Relaxed structures from a DFT study of these cases:
- a 2-atom Ir cluster on bare rutile TiO2(110)
- a single Ir adatom on bare rutile TiO2(110)
- a 3-atom Ir cluster on bare rutile TiO2(110)
- a 4-atom Ir cluster on bare rutile TiO2(110)
- a 5-atom Ir cluster on bare rutile TiO2(110)
- a 6-atom Ir cluster on bare rutile TiO2(110)

They can include metastable forms and reference structures, such as a clean host or a free molecule. Learned potentials proposed many of the starting structures, and made any amorphous part.

A slab (H12Ir5O78Ti36, net moment 1 μB), relaxed in r2SCAN+rVV10 with the first 54 atoms held:
131
Lattice="10.9719 0 0 3.3121 10.4601 0 0 0 28.6" pbc="T T F"
H 0.693 0.504 2
H 3.074 2.247 2
H 5.455 3.991 2
H 7.836 5.734 2
H 10.216 7.477 2
H 12.597 9.221 2
H 6.2 1.511 2.433
O 2.484 1.582 2.391
O 4.865 3.325 2.391
H 8.581 3.255 2.433
H 10.962 4.998 2.433
O 7.245 5.068 2.391
H 2.371 6.741 2.433
O 9.626 6.812 2.391
H 4.751 8.485 2.433
O 12.007 8.555 2.391
H 7.132 10.228 2.433
O 3.415 10.298 2.391
O 6.676 0.872 3.001
O 9.057 2.615 3.001
O 11.438 4.358 3.001
O 2.846 6.102 3.001
O 5.227 7.845 3.001
O 7.608 9.588 3.001
Ti 0 0 4.27
Ti 5.486 0 4.27
O 9.032 0.152 4.27
O 4.321 1.591 4.27
Ti 2.381 1.743 4.27
Ti 7.867 1.743 4.27
O 11.413 1.895 4.27
O 6.701 3.335 4.27
Ti 4.761 3.487 4.27
Ti 10.247 3.487 4.27
O 2.821 3.639 4.27
O 9.082 5.078 4.27
Ti 1.656 5.23 4.27
Ti 7.142 5.23 4.27
O 5.202 5.382 4.27
O 11.463 6.822 4.27
Ti 4.037 6.973 4.27
Ti 9.523 6.973 4.27
O 7.583 7.125 4.27
O 2.871 8.565 4.27
Ti 6.417 8.717 4.27
Ti 11.903 8.717 4.27
O 9.964 8.869 4.27
O 5.252 10.308 4.27
O 6.676 0.872 5.538
O 9.057 2.615 5.538
O 11.438 4.358 5.538
O 2.846 6.102 5.538
O 5.227 7.845 5.538
O 7.608 9.588 5.538
O 0.065 0.018 6.298
O 2.361 1.697 6.307
O 4.803 3.472 6.272
O 7.176 5.216 6.295
O 9.549 6.958 6.303
O 11.918 8.682 6.282
Ti 3.514 2.554 7.439
Ti 5.971 4.289 7.432
Ti 13.193 9.627 7.409
O 8.631 0.707 7.507
O 4.775 1.008 7.548
O 2.42 4.194 7.512
O 4.815 5.927 7.516
Ti 8.335 6.123 7.459
O 7.196 7.665 7.516
Ti 10.786 7.828 7.46
O 3.296 7.969 7.54
O 9.568 9.413 7.517
Ti 6.716 0.81 7.62
O 11.014 2.452 7.583
O 7.122 2.759 7.561
O 9.503 4.505 7.556
Ti 2.904 6.057 7.593
O 11.893 6.264 7.565
Ti 5.232 7.838 7.618
Ti 7.623 9.602 7.61
O 5.687 9.729 7.591
Ti 1.213 0.892 7.749
Ti 9.071 2.611 7.659
Ti 11.434 4.363 7.663
O 2.512 1.777 8.8
O 4.803 3.514 8.794
O 7.176 5.226 8.846
O 11.841 8.758 8.833
O 14.218 10.363 8.788
O 9.53 6.96 8.854
O 9.029 2.595 9.548
O 11.427 4.4 9.538
O 2.885 6.035 9.522
O 5.296 7.761 9.512
O 7.702 9.491 9.528
O 6.74 0.81 9.56
O 11.485 1.823 10.361
O 5.324 10.283 10.499
Ti 4.763 3.498 10.573
Ti 7.217 5.21 10.633
Ti 9.545 6.917 10.644
Ti 11.887 8.73 10.615
O 2.789 8.468 10.751
Ti 6.467 8.715 10.779
Ti 3.461 10.297 10.774
Ti 2.421 1.739 10.927
O 4.411 1.672 10.864
Ti 10.413 3.257 10.902
O 2.928 3.662 10.877
Ti 1.702 5.281 10.905
Ti 4.056 6.881 10.934
Ti 5.553 0.002 10.991
Ti 7.8 1.773 10.955
O 6.726 3.373 10.986
O 9.094 5.088 10.989
O 5.291 5.364 10.984
O 11.453 6.84 10.972
O 7.619 7.094 11.005
O 9.95 8.794 11.04
O 9.053 0.062 11.158
O 6.664 0.882 12.095
O 9.127 2.479 12.116
O 11.592 4.21 12.11
O 2.862 6.102 12.054
O 5.135 7.955 12.074
O 7.434 9.799 12.098
Ir 10.266 0.82 12.831
Ir 1.165 2.524 13.057
Ir 2.778 0.525 13.167
Ir 4.268 9.417 13.178
Ir 0.839 0.833 14.801

A slab (H12Ir5O78Ti36, net moment 3 μB), relaxed in r2SCAN+rVV10 with the first 54 atoms held:
131
Lattice="10.9719 0 0 3.3121 10.4601 0 0 0 28.6" pbc="T T F"
H 0.693 0.504 2
H 3.074 2.247 2
H 5.455 3.991 2
H 7.836 5.734 2
H 10.216 7.477 2
H 12.597 9.221 2
H 6.2 1.511 2.433
O 2.484 1.582 2.391
O 4.865 3.325 2.391
H 8.581 3.255 2.433
H 10.962 4.998 2.433
O 7.245 5.068 2.391
H 2.371 6.741 2.433
O 9.626 6.812 2.391
H 4.751 8.485 2.433
O 12.007 8.555 2.391
H 7.132 10.228 2.433
O 3.415 10.298 2.391
O 6.676 0.872 3.001
O 9.057 2.615 3.001
O 11.438 4.358 3.001
O 2.846 6.102 3.001
O 5.227 7.845 3.001
O 7.608 9.588 3.001
Ti 0 0 4.27
Ti 5.486 0 4.27
O 9.032 0.152 4.27
O 4.321 1.591 4.27
Ti 2.381 1.743 4.27
Ti 7.867 1.743 4.27
O 11.413 1.895 4.27
O 6.701 3.335 4.27
Ti 4.761 3.487 4.27
Ti 10.247 3.487 4.27
O 2.821 3.639 4.27
O 9.082 5.078 4.27
Ti 1.656 5.23 4.27
Ti 7.142 5.23 4.27
O 5.202 5.382 4.27
O 11.463 6.822 4.27
Ti 4.037 6.973 4.27
Ti 9.523 6.973 4.27
O 7.583 7.125 4.27
O 2.871 8.565 4.27
Ti 6.417 8.717 4.27
Ti 11.903 8.717 4.27
O 9.964 8.869 4.27
O 5.252 10.308 4.27
O 6.676 0.872 5.538
O 9.057 2.615 5.538
O 11.438 4.358 5.538
O 2.846 6.102 5.538
O 5.227 7.845 5.538
O 7.608 9.588 5.538
O 2.417 1.72 6.292
O 4.771 3.458 6.286
O 7.175 5.212 6.286
O 9.554 6.954 6.291
O 11.933 8.694 6.291
O 3.341 10.445 6.289
Ti 8.343 6.051 7.428
Ti 10.77 7.857 7.425
O 8.637 0.706 7.518
Ti 1.242 0.83 7.55
O 11.003 2.454 7.531
O 2.425 4.211 7.54
Ti 5.902 4.284 7.506
O 4.796 5.928 7.507
O 11.892 6.253 7.548
O 7.195 7.663 7.504
O 9.581 9.415 7.501
Ti 13.201 9.633 7.542
Ti 6.706 0.859 7.633
O 4.753 1.001 7.59
Ti 3.57 2.583 7.554
Ti 9.081 2.585 7.616
O 7.142 2.752 7.557
Ti 11.459 4.322 7.623
O 9.504 4.502 7.554
Ti 2.85 6.107 7.557
Ti 5.261 7.791 7.647
O 3.309 7.983 7.552
Ti 7.641 9.554 7.563
O 5.7 9.716 7.573
O 2.329 1.787 8.759
O 4.836 3.516 8.809
O 7.166 5.249 8.824
O 9.538 6.972 8.845
O 11.897 8.718 8.84
O 14.265 10.425 8.828
O 6.78 0.789 9.536
O 11.415 4.366 9.527
O 2.863 6.143 9.544
O 5.278 7.715 9.535
O 7.731 9.45 9.501
O 9.085 2.571 9.559
O 5.329 10.282 10.419
O 4.33 1.554 10.53
O 2.861 3.633 10.495
Ti 7.173 5.223 10.611
Ti 9.539 6.968 10.622
Ti 11.924 8.706 10.629
Ti 2.387 1.77 10.71
Ti 4.8 3.394 10.842
Ti 1.684 5.193 10.797
Ti 6.452 8.774 10.831
Ti 8.824 10.433 10.82
O 11.402 1.774 10.921
O 6.769 3.373 10.891
Ti 10.192 3.437 10.937
Ti 4.041 6.895 10.906
O 2.813 8.462 10.94
Ti 3.453 10.354 10.949
Ti 7.936 1.693 10.984
O 9.111 5.1 10.987
O 5.332 5.4 11.029
O 11.466 6.804 10.969
O 7.636 7.095 10.994
O 10.009 8.818 11.013
O 9.059 0.055 11.063
O 7.557 9.703 12.022
O 6.536 1.001 12.122
O 9.078 2.59 12.087
O 11.573 4.168 12.101
O 2.983 5.869 12.085
O 5.123 8.036 12.133
Ir 4.557 9.652 13.043
Ir 3.024 0.877 13.145
Ir 1.849 2.882 13.076
Ir 3.851 4.09 13.135
Ir 5.118 2.113 13.222

A slab (H12Ir5O78Ti36, net moment 1 μB), relaxed in r2SCAN+rVV10 with the first 54 atoms held:
131
Lattice="10.9719 0 0 3.3121 10.4601 0 0 0 28.6" pbc="T T F"
H 0.693 0.504 2
H 3.074 2.247 2
H 5.455 3.991 2
H 7.836 5.734 2
H 10.216 7.477 2
H 12.597 9.221 2
H 6.2 1.511 2.433
O 2.484 1.582 2.391
O 4.865 3.325 2.391
H 8.581 3.255 2.433
H 10.962 4.998 2.433
O 7.245 5.068 2.391
H 2.371 6.741 2.433
O 9.626 6.812 2.391
H 4.751 8.485 2.433
O 12.007 8.555 2.391
H 7.132 10.228 2.433
O 3.415 10.298 2.391
O 6.676 0.872 3.001
O 9.057 2.615 3.001
O 11.438 4.358 3.001
O 2.846 6.102 3.001
O 5.227 7.845 3.001
O 7.608 9.588 3.001
Ti 0 0 4.27
Ti 5.486 0 4.27
O 9.032 0.152 4.27
O 4.321 1.591 4.27
Ti 2.381 1.743 4.27
Ti 7.867 1.743 4.27
O 11.413 1.895 4.27
O 6.701 3.335 4.27
Ti 4.761 3.487 4.27
Ti 10.247 3.487 4.27
O 2.821 3.639 4.27
O 9.082 5.078 4.27
Ti 1.656 5.23 4.27
Ti 7.142 5.23 4.27
O 5.202 5.382 4.27
O 11.463 6.822 4.27
Ti 4.037 6.973 4.27
Ti 9.523 6.973 4.27
O 7.583 7.125 4.27
O 2.871 8.565 4.27
Ti 6.417 8.717 4.27
Ti 11.903 8.717 4.27
O 9.964 8.869 4.27
O 5.252 10.308 4.27
O 6.676 0.872 5.538
O 9.057 2.615 5.538
O 11.438 4.358 5.538
O 2.846 6.102 5.538
O 5.227 7.845 5.538
O 7.608 9.588 5.538
O 2.427 1.698 6.281
O 4.781 3.464 6.285
O 7.171 5.21 6.294
O 9.548 6.956 6.296
O 11.928 8.695 6.294
O 3.345 10.447 6.285
Ti 8.351 6.039 7.428
Ti 10.774 7.833 7.427
O 8.639 0.705 7.523
Ti 1.27 0.809 7.527
O 10.994 2.448 7.505
Ti 3.616 2.543 7.526
O 2.431 4.213 7.506
Ti 5.902 4.29 7.511
O 9.507 4.508 7.549
O 4.805 5.931 7.525
O 11.888 6.252 7.55
O 7.186 7.653 7.534
O 9.591 9.414 7.534
Ti 13.191 9.626 7.51
O 4.757 0.994 7.598
Ti 9.081 2.605 7.587
O 7.134 2.751 7.564
Ti 11.499 4.286 7.59
Ti 2.845 6.097 7.588
O 3.308 7.984 7.564
O 5.702 9.72 7.598
Ti 6.72 0.848 7.665
Ti 5.256 7.789 7.661
Ti 7.669 9.514 7.701
O 2.297 1.873 8.722
O 4.818 3.515 8.808
O 7.176 5.236 8.839
O 11.902 8.695 8.838
O 14.255 10.424 8.808
O 9.523 6.987 8.855
O 9.092 2.61 9.536
O 11.438 4.369 9.5
O 2.851 6.077 9.536
O 6.804 0.798 9.573
O 5.27 7.707 9.574
O 7.743 9.414 9.573
O 4.341 1.505 10.292
O 5.34 10.272 10.29
Ti 2.464 1.644 10.622
Ti 7.175 5.218 10.618
Ti 9.461 7.071 10.626
Ti 11.918 8.69 10.617
O 2.891 3.627 10.749
O 11.416 1.835 10.751
Ti 4.924 3.312 10.823
Ti 3.441 10.262 10.823
Ti 5.508 0.083 10.946
Ti 8.088 1.675 10.944
O 6.873 3.352 10.935
Ti 10.228 3.581 10.881
Ti 12.558 5.286 10.883
Ti 4.049 6.751 10.943
O 2.815 8.415 10.935
Ti 6.341 8.729 10.943
O 9.12 0.027 10.971
O 9.109 5.133 10.991
O 5.306 5.269 10.97
O 11.414 6.822 10.99
O 7.603 7.078 11.035
O 10.014 8.845 11.035
O 11.583 4.173 12.038
O 9.313 2.471 12.082
O 2.918 5.823 12.082
O 7.563 9.661 12.131
O 6.805 0.914 12.179
O 5.16 7.741 12.179
Ir 0.746 1.552 12.675
Ir 3.069 3.251 12.674
Ir 5.255 1.95 12.9
Ir 4.639 9.533 12.897
Ir 3.098 0.774 12.966

A slab (H12Ir5O78Ti36, net moment 1 μB), relaxed in r2SCAN+rVV10 with the first 54 atoms held:
131
Lattice="10.9719 0 0 3.3121 10.4601 0 0 0 28.6" pbc="T T F"
H 0.693 0.504 2
H 3.074 2.247 2
H 5.455 3.991 2
H 7.836 5.734 2
H 10.216 7.477 2
H 12.597 9.221 2
H 6.2 1.511 2.433
O 2.484 1.582 2.391
O 4.865 3.325 2.391
H 8.581 3.255 2.433
H 10.962 4.998 2.433
O 7.245 5.068 2.391
H 2.371 6.741 2.433
O 9.626 6.812 2.391
H 4.751 8.485 2.433
O 12.007 8.555 2.391
H 7.132 10.228 2.433
O 3.415 10.298 2.391
O 6.676 0.872 3.001
O 9.057 2.615 3.001
O 11.438 4.358 3.001
O 2.846 6.102 3.001
O 5.227 7.845 3.001
O 7.608 9.588 3.001
Ti 0 0 4.27
Ti 5.486 0 4.27
O 9.032 0.152 4.27
O 4.321 1.591 4.27
Ti 2.381 1.743 4.27
Ti 7.867 1.743 4.27
O 11.413 1.895 4.27
O 6.701 3.335 4.27
Ti 4.761 3.487 4.27
Ti 10.247 3.487 4.27
O 2.821 3.639 4.27
O 9.082 5.078 4.27
Ti 1.656 5.23 4.27
Ti 7.142 5.23 4.27
O 5.202 5.382 4.27
O 11.463 6.822 4.27
Ti 4.037 6.973 4.27
Ti 9.523 6.973 4.27
O 7.583 7.125 4.27
O 2.871 8.565 4.27
Ti 6.417 8.717 4.27
Ti 11.903 8.717 4.27
O 9.964 8.869 4.27
O 5.252 10.308 4.27
O 6.676 0.872 5.538
O 9.057 2.615 5.538
O 11.438 4.358 5.538
O 2.846 6.102 5.538
O 5.227 7.845 5.538
O 7.608 9.588 5.538
O 2.445 1.749 6.297
O 4.754 3.44 6.298
O 7.185 5.213 6.281
O 9.553 6.952 6.3
O 11.93 8.694 6.301
O 3.331 10.425 6.281
Ti 1.286 0.909 7.434
Ti 5.904 4.291 7.436
O 8.64 0.691 7.514
O 11.017 2.453 7.505
O 4.801 5.935 7.505
Ti 8.334 6.053 7.451
O 7.198 7.669 7.515
Ti 10.728 7.843 7.46
O 9.579 9.405 7.51
Ti 13.157 9.583 7.451
Ti 6.697 0.863 7.609
O 4.759 1.005 7.601
Ti 9.093 2.571 7.626
O 7.151 2.751 7.566
O 2.423 4.194 7.582
Ti 11.446 4.353 7.647
O 9.496 4.499 7.572
Ti 2.859 6.099 7.646
O 11.889 6.251 7.551
Ti 5.268 7.806 7.626
O 3.309 8.004 7.572
Ti 7.62 9.573 7.614
O 5.683 9.711 7.566
Ti 3.579 2.621 7.713
O 10.925 0.021 8.822
O 2.319 1.671 8.788
O 4.863 3.535 8.789
O 7.151 5.291 8.822
O 9.554 6.968 8.853
O 11.913 8.695 8.853
O 6.774 0.751 9.525
O 9.151 2.538 9.542
O 11.413 4.362 9.535
O 2.862 6.133 9.535
O 5.283 7.742 9.542
O 7.703 9.467 9.524
O 2.884 3.565 10.435
O 4.393 1.504 10.477
Ti 7.16 5.232 10.608
Ti 9.596 6.94 10.643
Ti 11.926 8.646 10.643
Ti 3.317 10.453 10.608
Ti 2.498 1.595 10.822
Ti 4.879 3.34 10.824
O 6.847 3.379 10.767
O 5.178 10.192 10.766
Ti 8.84 10.421 10.776
Ti 1.828 5.01 10.858
O 9.037 0.058 11.022
Ti 7.967 1.713 10.961
Ti 10.208 3.491 10.958
O 9.105 5.1 10.986
O 11.474 6.819 10.993
Ti 4.059 7.022 10.959
O 7.683 7.101 11.022
O 2.856 8.559 10.986
Ti 6.43 8.621 10.96
O 10.007 8.822 11.02
O 11.403 1.789 11.074
O 5.319 5.369 11.073
O 6.588 1.029 12.107
O 9.056 2.616 12.081
O 11.574 4.169 12.092
O 2.996 5.926 12.093
O 5.239 7.856 12.081
O 7.495 9.73 12.108
Ir 1.631 2.469 12.817
Ir 4.307 4.43 12.816
Ir 3.418 0.808 13.193
Ir 5.353 2.224 13.194
Ir 3.333 2.954 14.52

A slab (H12Ir5O78Ti36, net moment 1 μB), relaxed in r2SCAN+rVV10 with the first 54 atoms held:
131
Lattice="10.9719 0 0 3.3121 10.4601 0 0 0 28.6" pbc="T T F"
H 0.693 0.504 2
H 3.074 2.247 2
H 5.455 3.991 2
H 7.836 5.734 2
H 10.216 7.477 2
H 12.597 9.221 2
H 6.2 1.511 2.433
O 2.484 1.582 2.391
O 4.865 3.325 2.391
H 8.581 3.255 2.433
H 10.962 4.998 2.433
O 7.245 5.068 2.391
H 2.371 6.741 2.433
O 9.626 6.812 2.391
H 4.751 8.485 2.433
O 12.007 8.555 2.391
H 7.132 10.228 2.433
O 3.415 10.298 2.391
O 6.676 0.872 3.001
O 9.057 2.615 3.001
O 11.438 4.358 3.001
O 2.846 6.102 3.001
O 5.227 7.845 3.001
O 7.608 9.588 3.001
Ti 0 0 4.27
Ti 5.486 0 4.27
O 9.032 0.152 4.27
O 4.321 1.591 4.27
Ti 2.381 1.743 4.27
Ti 7.867 1.743 4.27
O 11.413 1.895 4.27
O 6.701 3.335 4.27
Ti 4.761 3.487 4.27
Ti 10.247 3.487 4.27
O 2.821 3.639 4.27
O 9.082 5.078 4.27
Ti 1.656 5.23 4.27
Ti 7.142 5.23 4.27
O 5.202 5.382 4.27
O 11.463 6.822 4.27
Ti 4.037 6.973 4.27
Ti 9.523 6.973 4.27
O 7.583 7.125 4.27
O 2.871 8.565 4.27
Ti 6.417 8.717 4.27
Ti 11.903 8.717 4.27
O 9.964 8.869 4.27
O 5.252 10.308 4.27
O 6.676 0.872 5.538
O 9.057 2.615 5.538
O 11.438 4.358 5.538
O 2.846 6.102 5.538
O 5.227 7.845 5.538
O 7.608 9.588 5.538
O 2.446 1.761 6.298
O 4.742 3.44 6.308
O 7.185 5.215 6.272
O 9.558 6.958 6.295
O 11.931 8.699 6.302
O 3.327 10.424 6.282
Ti 1.285 0.917 7.406
Ti 5.896 4.295 7.435
Ti 8.337 6.051 7.435
O 8.639 0.693 7.517
O 11.014 2.45 7.508
O 7.157 2.75 7.55
O 4.801 5.936 7.514
O 7.199 7.668 7.517
Ti 10.726 7.852 7.457
O 9.579 9.409 7.514
Ti 13.156 9.587 7.462
O 5.679 9.711 7.543
Ti 6.694 0.873 7.608
O 4.757 1.008 7.594
Ti 9.088 2.573 7.631
O 2.426 4.194 7.586
O 9.504 4.5 7.565
O 11.885 6.249 7.555
Ti 5.27 7.81 7.604
O 3.304 8.006 7.568
Ti 7.614 9.585 7.599
Ti 11.446 4.351 7.66
Ti 2.851 6.106 7.655
Ti 3.59 2.641 7.76
O 10.912 0.038 8.833
O 2.316 1.64 8.788
O 4.899 3.516 8.799
O 7.184 5.256 8.794
O 9.557 6.968 8.847
O 11.913 8.7 8.854
O 6.773 0.777 9.53
O 11.415 4.336 9.546
O 2.84 6.141 9.539
O 5.267 7.775 9.523
O 7.682 9.503 9.511
O 9.123 2.555 9.56
O 2.9 3.561 10.351
O 4.396 1.561 10.503
Ti 10.954 0.013 10.617
Ti 7.14 5.24 10.574
Ti 9.597 6.945 10.634
Ti 11.929 8.65 10.645
Ti 2.536 1.571 10.776
O 5.169 10.205 10.754
Ti 8.838 10.425 10.758
O 6.794 3.412 10.863
Ti 4.81 3.469 10.929
Ti 1.819 4.98 10.892
O 5.308 5.399 10.875
Ti 4.068 7.009 10.906
Ti 6.423 8.616 10.942
O 9.021 0.071 11.042
Ti 7.916 1.727 10.999
Ti 10.169 3.503 10.962
O 9.107 5.112 10.985
O 11.473 6.83 10.993
O 7.672 7.102 10.987
O 2.862 8.576 10.977
O 10.002 8.834 11.007
O 11.431 1.8 11.156
O 6.504 1.078 12.101
O 9.042 2.618 12.097
O 11.511 4.217 12.114
O 3.002 5.938 12.11
O 5.24 7.836 12.057
O 7.517 9.7 12.068
Ir 1.679 2.564 12.822
Ir 3.565 4.257 13.056
Ir 3.334 0.693 13.18
Ir 5.164 2.252 13.173
Ir 3.224 2.572 14.798

A slab (H12Ir5O78Ti36, net moment 1 μB), relaxed in PBEsol with the first 54 atoms held:
131
Lattice="10.9719 0 0 3.3121 10.4601 0 0 0 28.6" pbc="T T F"
H 0.693 0.504 2
H 3.074 2.247 2
H 5.455 3.991 2
H 7.836 5.734 2
H 10.216 7.477 2
H 12.597 9.221 2
H 6.2 1.511 2.433
O 2.484 1.582 2.391
O 4.865 3.325 2.391
H 8.581 3.255 2.433
H 10.962 4.998 2.433
O 7.245 5.068 2.391
H 2.371 6.741 2.433
O 9.626 6.812 2.391
H 4.751 8.485 2.433
O 12.007 8.555 2.391
H 7.132 10.228 2.433
O 3.415 10.298 2.391
O 6.676 0.872 3.001
O 9.057 2.615 3.001
O 11.438 4.358 3.001
O 2.846 6.102 3.001
O 5.227 7.845 3.001
O 7.608 9.588 3.001
Ti 0 0 4.27
Ti 5.486 0 4.27
O 9.032 0.152 4.27
O 4.321 1.591 4.27
Ti 2.381 1.743 4.27
Ti 7.867 1.743 4.27
O 11.413 1.895 4.27
O 6.701 3.335 4.27
Ti 4.761 3.487 4.27
Ti 10.247 3.487 4.27
O 2.821 3.639 4.27
O 9.082 5.078 4.27
Ti 1.656 5.23 4.27
Ti 7.142 5.23 4.27
O 5.202 5.382 4.27
O 11.463 6.822 4.27
Ti 4.037 6.973 4.27
Ti 9.523 6.973 4.27
O 7.583 7.125 4.27
O 2.871 8.565 4.27
Ti 6.417 8.717 4.27
Ti 11.903 8.717 4.27
O 9.964 8.869 4.27
O 5.252 10.308 4.27
O 6.676 0.872 5.538
O 9.057 2.615 5.538
O 11.438 4.358 5.538
O 2.846 6.102 5.538
O 5.227 7.845 5.538
O 7.608 9.588 5.538
O 2.429 1.716 6.278
O 4.771 3.463 6.282
O 7.185 5.214 6.285
O 9.559 6.957 6.296
O 11.939 8.696 6.303
O 3.328 10.434 6.296
Ti 8.368 6.028 7.431
Ti 10.774 7.86 7.428
O 8.628 0.697 7.525
Ti 1.247 0.822 7.499
O 10.998 2.444 7.499
Ti 3.597 2.575 7.548
O 2.434 4.22 7.532
Ti 5.897 4.309 7.498
O 4.801 5.934 7.516
O 7.191 7.665 7.513
O 9.583 9.415 7.506
Ti 6.709 0.877 7.603
O 4.751 1.001 7.592
O 7.15 2.747 7.566
Ti 11.479 4.297 7.628
O 9.505 4.493 7.567
Ti 2.827 6.112 7.577
O 11.887 6.243 7.558
O 3.318 7.992 7.563
Ti 7.649 9.523 7.564
Ti 13.201 9.63 7.576
O 5.7 9.716 7.574
Ti 9.088 2.577 7.653
Ti 5.258 7.791 7.663
O 2.294 1.812 8.715
O 4.868 3.5 8.789
O 7.176 5.25 8.816
O 9.545 6.966 8.848
O 11.916 8.698 8.855
O 14.257 10.452 8.855
O 6.792 0.779 9.544
O 11.401 4.314 9.518
O 2.845 6.165 9.539
O 7.729 9.442 9.513
O 9.11 2.549 9.579
O 5.264 7.725 9.571
O 5.338 10.275 10.331
O 2.893 3.639 10.372
O 4.373 1.543 10.479
Ti 2.517 1.657 10.601
Ti 7.158 5.254 10.603
Ti 9.561 6.953 10.626
Ti 11.953 8.651 10.65
Ti 8.859 10.347 10.704
Ti 4.844 3.384 10.833
Ti 1.699 5.032 10.828
O 6.793 3.39 10.887
Ti 3.996 6.824 10.885
Ti 6.342 8.742 10.935
Ti 7.925 1.666 11.029
Ti 10.153 3.461 10.976
O 9.107 5.093 10.984
O 5.312 5.371 10.957
O 11.464 6.792 10.967
O 7.644 7.096 11.009
O 2.826 8.441 11.023
O 10.024 8.812 11.022
Ti 3.449 10.352 10.951
O 9.063 0.035 11.096
O 11.44 1.762 11.176
O 7.599 9.709 12.043
O 6.485 1.054 12.135
O 9.046 2.591 12.114
O 11.539 4.194 12.086
O 3.009 5.769 12.121
O 5.152 7.845 12.191
Ir 1.827 2.557 12.755
Ir 4.675 9.563 12.936
Ir 3.705 3.966 13.008
Ir 3.208 0.662 13.094
Ir 5.113 2.086 13.251

A slab (H12Ir5O78Ti36, net moment 1 μB), relaxed in rev-vdW-DF2 with the first 54 atoms held:
131
Lattice="10.9719 0 0 3.3121 10.4601 0 0 0 28.6" pbc="T T F"
H 0.693 0.504 2
H 3.074 2.247 2
H 5.455 3.991 2
H 7.836 5.734 2
H 10.216 7.477 2
H 12.597 9.221 2
H 6.2 1.511 2.433
O 2.484 1.582 2.391
O 4.865 3.325 2.391
H 8.581 3.255 2.433
H 10.962 4.998 2.433
O 7.245 5.068 2.391
H 2.371 6.741 2.433
O 9.626 6.812 2.391
H 4.751 8.485 2.433
O 12.007 8.555 2.391
H 7.132 10.228 2.433
O 3.415 10.298 2.391
O 6.676 0.872 3.001
O 9.057 2.615 3.001
O 11.438 4.358 3.001
O 2.846 6.102 3.001
O 5.227 7.845 3.001
O 7.608 9.588 3.001
Ti 0 0 4.27
Ti 5.486 0 4.27
O 9.032 0.152 4.27
O 4.321 1.591 4.27
Ti 2.381 1.743 4.27
Ti 7.867 1.743 4.27
O 11.413 1.895 4.27
O 6.701 3.335 4.27
Ti 4.761 3.487 4.27
Ti 10.247 3.487 4.27
O 2.821 3.639 4.27
O 9.082 5.078 4.27
Ti 1.656 5.23 4.27
Ti 7.142 5.23 4.27
O 5.202 5.382 4.27
O 11.463 6.822 4.27
Ti 4.037 6.973 4.27
Ti 9.523 6.973 4.27
O 7.583 7.125 4.27
O 2.871 8.565 4.27
Ti 6.417 8.717 4.27
Ti 11.903 8.717 4.27
O 9.964 8.869 4.27
O 5.252 10.308 4.27
O 6.676 0.872 5.538
O 9.057 2.615 5.538
O 11.438 4.358 5.538
O 2.846 6.102 5.538
O 5.227 7.845 5.538
O 7.608 9.588 5.538
O 2.418 1.718 6.309
O 4.774 3.454 6.302
O 7.179 5.205 6.302
O 9.559 6.951 6.306
O 11.938 8.692 6.308
O 3.343 10.444 6.306
Ti 8.334 6.064 7.446
Ti 10.765 7.872 7.445
O 8.636 0.702 7.539
O 11.006 2.45 7.549
Ti 5.89 4.294 7.529
O 4.799 5.927 7.529
O 7.197 7.662 7.525
O 9.582 9.414 7.522
Ti 1.231 0.847 7.574
O 4.754 1 7.614
Ti 3.559 2.594 7.574
Ti 9.077 2.594 7.648
O 7.146 2.751 7.581
O 2.43 4.208 7.562
O 9.507 4.499 7.583
Ti 2.843 6.116 7.579
O 11.892 6.249 7.576
O 3.311 7.982 7.577
Ti 7.633 9.564 7.585
Ti 13.198 9.648 7.569
O 5.699 9.715 7.6
Ti 6.701 0.867 7.659
Ti 11.454 4.331 7.654
Ti 5.256 7.8 7.676
O 2.33 1.787 8.798
O 4.841 3.512 8.845
O 7.17 5.25 8.858
O 9.539 6.973 8.883
O 11.898 8.715 8.878
O 14.261 10.432 8.869
O 7.729 9.443 9.538
O 6.788 0.782 9.572
O 9.093 2.562 9.599
O 11.421 4.359 9.565
O 2.862 6.135 9.578
O 5.283 7.713 9.571
O 2.875 3.634 10.549
O 5.33 10.277 10.466
O 4.333 1.547 10.578
Ti 7.18 5.22 10.65
Ti 9.54 6.969 10.665
Ti 11.93 8.703 10.673
Ti 2.392 1.77 10.756
Ti 4.811 3.388 10.888
O 6.778 3.366 10.928
Ti 1.685 5.196 10.854
Ti 4.05 6.883 10.944
Ti 6.452 8.767 10.893
Ti 8.831 10.425 10.854
Ti 7.943 1.687 11.039
O 11.409 1.769 10.999
Ti 10.197 3.435 10.99
O 9.118 5.097 11.035
O 11.471 6.8 11.026
O 2.823 8.455 10.987
Ti 3.465 10.34 11.017
O 9.065 0.049 11.13
O 5.332 5.389 11.068
O 7.637 7.093 11.055
O 10.014 8.817 11.075
O 2.99 5.864 12.149
O 7.563 9.709 12.082
O 6.524 1.012 12.184
O 9.078 2.589 12.151
O 11.566 4.171 12.167
O 5.13 7.996 12.199
Ir 1.857 2.888 13.141
Ir 4.597 9.627 13.117
Ir 3.041 0.864 13.201
Ir 3.844 4.098 13.221
Ir 5.131 2.132 13.292
